Relaxed structures: Fm-3m KCl(100) on Cmcm YBO3(100)

6 cells of KCl(100) on 2 of YBO3(100), with [011] along [001]; the film is strained by −0.1% and −1.5% in the plane and +0.4% along its normal. The learned potential PET-MAD placed the film on the substrate, for up to three pairs of terminations. DFT then relaxed up to 6 Å on each side of the interface, with the rest of the substrate held and the rest of the film rigid, and the same atoms of each slab alone.

The interface (48 B, 36 Cl, 36 K, 144 O and 48 Y atoms), relaxed in r2SCAN+rVV10:
312
Lattice="0 8.8158 0 -13.0382 0 0 0 0 53.76" pbc="T T F"
O -10.997 0.922 7.199
O -4.478 0.922 7.199
O -10.997 3.487 7.201
O -4.478 3.487 7.201
O -8.557 5.329 7.197
O -2.038 5.329 7.197
O -8.558 7.894 7.197
O -2.039 7.894 7.197
Y -6.52 0 7.528
Y 0 0 7.528
Y -13.036 4.41 7.528
Y -6.516 4.41 7.528
B -11.247 2.205 7.764
B -4.728 2.205 7.764
B -8.31 6.612 7.762
B -1.791 6.612 7.762
O -12.817 2.204 7.939
O -6.298 2.204 7.939
O -6.737 6.612 7.939
O -0.218 6.612 7.939
Y -9.779 0 8.993
Y -3.26 0 8.993
Y -9.778 4.408 8.996
Y -3.259 4.408 8.996
O -10.577 2.203 9.142
O -4.058 2.203 9.142
O -8.979 6.611 9.14
O -2.459 6.611 9.14
O -7.74 0.928 9.231
O -1.221 0.928 9.231
B -7.05 2.205 9.236
B -0.531 2.205 9.236
O -7.735 3.486 9.233
O -1.216 3.486 9.233
O -11.816 5.336 9.233
O -5.297 5.336 9.233
B -12.507 6.613 9.237
B -5.987 6.613 9.237
O -11.821 7.893 9.234
O -5.302 7.893 9.234
O -12.681 2.203 10.412
O -6.162 2.203 10.412
O -6.876 6.61 10.412
O -0.357 6.61 10.412
B -11.155 2.203 10.538
B -4.636 2.203 10.538
B -8.402 6.611 10.538
B -1.883 6.611 10.538
Y -6.52 0 11.158
Y 0 0 11.158
O -10.814 0.961 11.161
O -4.295 0.961 11.161
O -10.813 3.446 11.159
O -4.294 3.446 11.159
Y -6.519 4.407 11.158
Y 0 4.407 11.158
O -8.744 5.369 11.161
O -2.225 5.369 11.161
O -8.743 7.854 11.16
O -2.224 7.854 11.16
Y -9.779 0 12.916
Y -3.26 0 12.916
O -7.551 0.953 12.859
O -1.032 0.953 12.859
O -7.551 3.455 12.859
O -1.032 3.455 12.859
Y -9.779 4.408 12.916
Y -3.26 4.408 12.916
O -12.006 5.361 12.859
O -5.487 5.361 12.859
O -12.006 7.862 12.859
O -5.487 7.862 12.859
B -7.911 2.204 13.477
B -1.392 2.204 13.477
B -11.646 6.612 13.477
B -5.127 6.612 13.477
O -9.411 2.204 13.612
O -2.892 2.204 13.612
O -10.146 6.612 13.612
O -3.627 6.612 13.612
Y -6.519 0 14.843
Y 0 0 14.843
O -10.986 0.935 14.843
O -4.467 0.935 14.843
B -10.278 2.204 14.843
O -7.285 2.204 14.843
B -3.759 2.204 14.843
O -0.766 2.204 14.843
O -10.986 3.472 14.843
O -4.467 3.472 14.843
Y -6.519 4.408 14.843
Y 0 4.408 14.843
O -8.572 5.343 14.843
O -2.052 5.343 14.843
O -12.272 6.612 14.843
B -9.279 6.612 14.843
O -5.753 6.612 14.843
B -2.76 6.612 14.843
O -8.572 7.88 14.843
O -2.052 7.88 14.843
O -9.411 2.204 16.073
O -2.892 2.204 16.073
O -10.146 6.612 16.073
O -3.627 6.612 16.073
B -7.911 2.204 16.209
B -1.392 2.204 16.209
B -11.646 6.612 16.209
B -5.127 6.612 16.209
Y -9.779 0 16.77
Y -3.26 0 16.77
O -7.551 0.953 16.827
O -1.032 0.953 16.827
O -7.551 3.455 16.827
O -1.032 3.455 16.827
Y -9.779 4.408 16.77
Y -3.26 4.408 16.77
O -12.006 5.361 16.827
O -5.487 5.361 16.827
O -12.006 7.862 16.827
O -5.487 7.862 16.827
O -10.81 0.953 18.513
O -4.291 0.953 18.513
O -10.81 3.455 18.513
O -4.291 3.455 18.513
O -8.747 5.361 18.513
O -2.228 5.361 18.513
O -8.747 7.862 18.513
O -2.228 7.862 18.513
Y -6.519 0 18.57
Y 0 0 18.57
Y -6.519 4.408 18.57
Y 0 4.408 18.57
B -11.17 2.204 19.131
B -4.651 2.204 19.131
B -8.387 6.612 19.131
B -1.868 6.612 19.131
O -12.671 2.204 19.267
O -6.152 2.204 19.267
O -6.887 6.612 19.267
O -0.368 6.612 19.267
Y -9.779 0 20.497
Y -3.26 0 20.497
O -7.726 0.935 20.497
O -1.207 0.935 20.497
O -10.545 2.204 20.497
B -7.018 2.204 20.497
O -4.026 2.204 20.497
B -0.499 2.204 20.497
O -7.726 3.472 20.497
O -1.207 3.472 20.497
Y -9.779 4.408 20.497
Y -3.26 4.408 20.497
O -11.831 5.343 20.497
O -5.312 5.343 20.497
B -12.539 6.612 20.497
O -9.013 6.612 20.497
B -6.02 6.612 20.497
O -2.494 6.612 20.497
O -11.831 7.88 20.497
O -5.312 7.88 20.497
O -12.671 2.204 21.727
O -6.152 2.204 21.727
O -6.887 6.612 21.727
O -0.368 6.612 21.727
B -11.17 2.204 21.863
B -4.651 2.204 21.863
B -8.387 6.612 21.863
B -1.868 6.612 21.863
Y -6.519 0 22.424
Y 0 0 22.424
Y -6.519 4.408 22.424
Y 0 4.408 22.424
O -10.81 0.953 22.481
O -4.291 0.953 22.481
O -10.81 3.455 22.481
O -4.291 3.455 22.481
O -8.747 5.361 22.481
O -2.228 5.361 22.481
O -8.747 7.862 22.481
O -2.228 7.862 22.481
O -7.591 0.956 24.131
O -7.591 3.452 24.131
O -5.448 5.364 24.131
O -5.448 7.86 24.131
Y -3.236 0.004 24.197
O -1.024 0.958 24.201
O -1.024 3.45 24.201
Y -9.803 4.412 24.197
Y -3.236 4.404 24.197
O -12.015 5.366 24.201
O -12.014 7.858 24.201
Y -9.803 8.812 24.197
B -7.924 2.204 24.753
B -1.367 2.204 24.819
B -11.672 6.612 24.819
B -5.114 6.612 24.753
O -9.444 2.204 24.927
O -2.897 2.204 24.938
O -10.142 6.612 24.938
O -3.594 6.612 24.927
O -4.485 0.929 26.107
B -10.297 2.204 26.142
O -7.302 2.204 26.102
B -3.791 2.204 26.11
O -4.485 3.479 26.107
O -8.554 5.337 26.107
B -9.248 6.612 26.11
O -5.737 6.612 26.102
B -2.741 6.612 26.142
O -8.554 7.888 26.108
Y -6.519 0 26.209
O -10.986 0.93 26.174
O -0.807 2.204 26.225
O -10.986 3.479 26.174
Y -6.519 4.408 26.209
O -2.053 5.337 26.174
O -12.232 6.612 26.224
O -2.053 7.886 26.175
Y 0 0 26.391
Y 0 4.408 26.391
O -9.467 2.204 27.403
O -3.049 2.204 27.404
O -9.99 6.612 27.404
O -3.572 6.612 27.402
B -7.902 2.204 27.484
B -5.138 6.612 27.484
B -1.497 2.204 27.584
B -11.542 6.612 27.584
Y -3.349 0.006 27.901
Y -9.69 4.414 27.901
Y -3.35 4.401 27.901
Y -9.69 8.809 27.901
O -7.58 0.949 28.066
O -7.579 3.46 28.065
O -5.46 5.357 28.065
O -5.46 7.867 28.065
O -1.241 0.933 28.186
O -1.241 3.474 28.186
O -11.799 5.341 28.186
O -11.799 7.883 28.186
K -6.642 2.204 30.264
K -6.4 6.611 30.263
Cl -3.97 0.102 30.616
Cl -3.973 4.298 30.616
Cl -9.073 4.509 30.616
Cl -9.071 8.707 30.616
K -1.758 2.201 30.674
K -11.286 6.609 30.672
K -11.093 2.199 31.128
K -1.954 6.606 31.132
Cl -0.002 4.405 31.348
Cl -0.006 8.811 31.349
Cl -6.57 2.197 33.717
Cl -6.482 6.605 33.716
K -4.349 0.039 33.93
K -8.703 4.447 33.928
K -4.349 4.354 33.93
K -8.703 8.762 33.929
Cl -10.802 2.196 34.127
Cl -2.193 2.197 34.064
Cl -10.858 6.605 34.065
Cl -2.25 6.604 34.128
K -0.006 4.4 34.226
K -0.007 8.808 34.226
K -10.872 2.195 37.175
K -6.526 2.195 37.175
K -2.18 2.195 37.175
Cl -8.699 4.399 37.175
Cl -4.353 4.399 37.175
Cl -0.007 4.399 37.175
K -10.872 6.603 37.175
K -6.526 6.603 37.175
K -2.18 6.603 37.175
Cl -8.699 8.807 37.175
Cl -4.353 8.807 37.175
Cl -0.007 8.807 37.175
Cl -10.872 2.195 40.309
Cl -6.526 2.195 40.309
Cl -2.18 2.195 40.309
K -8.699 4.399 40.309
K -4.353 4.399 40.309
K -0.007 4.399 40.309
Cl -10.872 6.603 40.309
Cl -6.526 6.603 40.309
Cl -2.18 6.603 40.309
K -8.699 8.807 40.309
K -4.353 8.807 40.309
K -0.007 8.807 40.309
K -10.866 2.2 43.438
K -6.52 2.2 43.438
K -2.174 2.2 43.438
Cl -8.696 4.403 43.439
Cl -4.35 4.403 43.439
Cl -0.004 4.403 43.439
K -10.866 6.608 43.438
K -6.52 6.608 43.438
K -2.174 6.608 43.438
Cl -8.696 8.811 43.439
Cl -4.35 8.811 43.439
Cl -0.004 8.811 43.439
K -8.7 4.401 46.538
K -4.354 4.401 46.538
K -0.008 4.401 46.538
K -8.7 8.808 46.538
K -4.354 8.808 46.538
K -0.008 8.808 46.538
Cl -10.874 2.197 46.563
Cl -6.528 2.197 46.563
Cl -2.182 2.197 46.563
Cl -10.874 6.605 46.563
Cl -6.528 6.605 46.563
Cl -2.182 6.605 46.563

The strained slab of Fm-3m KCl(100) alone (36 Cl and 36 K atoms), relaxed in r2SCAN+rVV10:
72
Lattice="0 8.8158 0 -13.0382 0 0 0 0 28.8" pbc="T T F"
K -10.87 2.199 6.607
K -6.523 2.197 6.62
K -2.176 2.199 6.606
Cl -8.696 4.404 6.58
Cl -4.35 4.402 6.59
Cl -0.005 4.404 6.58
K -10.87 6.607 6.611
K -6.518 6.607 6.594
K -2.182 6.607 6.607
Cl -8.702 8.808 6.581
Cl -4.347 8.811 6.581
Cl -0.008 8.81 6.589
Cl -10.874 2.198 9.703
Cl -6.533 2.19 9.712
Cl -2.187 2.188 9.709
K -8.7 4.399 9.7
K -4.353 4.396 9.715
K -0.009 4.395 9.703
Cl -10.876 6.601 9.706
Cl -6.531 6.6 9.701
Cl -2.178 6.597 9.705
K -8.702 8.809 9.698
K -4.359 8.796 9.701
K -0.009 8.805 9.71
K -10.873 2.191 12.833
K -6.527 2.191 12.833
K -2.181 2.191 12.833
Cl -8.7 4.395 12.833
Cl -4.354 4.395 12.833
Cl -0.008 4.395 12.833
K -10.873 6.599 12.833
K -6.527 6.599 12.833
K -2.181 6.599 12.833
Cl -8.7 8.803 12.833
Cl -4.354 8.803 12.833
Cl -0.008 8.803 12.833
Cl -10.873 2.191 15.967
Cl -6.527 2.191 15.967
Cl -2.181 2.191 15.967
K -8.7 4.395 15.967
K -4.354 4.395 15.967
K -0.008 4.395 15.967
Cl -10.873 6.599 15.967
Cl -6.527 6.599 15.967
Cl -2.181 6.599 15.967
K -8.7 8.803 15.967
K -4.354 8.803 15.967
K -0.008 8.803 15.967
K -10.867 2.196 19.096
K -6.521 2.196 19.096
K -2.175 2.196 19.096
Cl -8.697 4.399 19.097
Cl -4.351 4.399 19.097
Cl -0.005 4.399 19.097
K -10.867 6.604 19.096
K -6.521 6.604 19.096
K -2.175 6.604 19.096
Cl -8.697 8.807 19.097
Cl -4.351 8.807 19.097
Cl -0.005 8.807 19.097
Cl -10.875 2.193 22.22
Cl -6.529 2.193 22.22
Cl -2.183 2.193 22.22
K -8.701 4.397 22.196
K -4.355 4.397 22.196
K -0.009 4.397 22.196
Cl -10.875 6.601 22.22
Cl -6.529 6.601 22.22
Cl -2.183 6.601 22.22
K -8.701 8.805 22.196
K -4.355 8.805 22.196
K -0.009 8.805 22.196
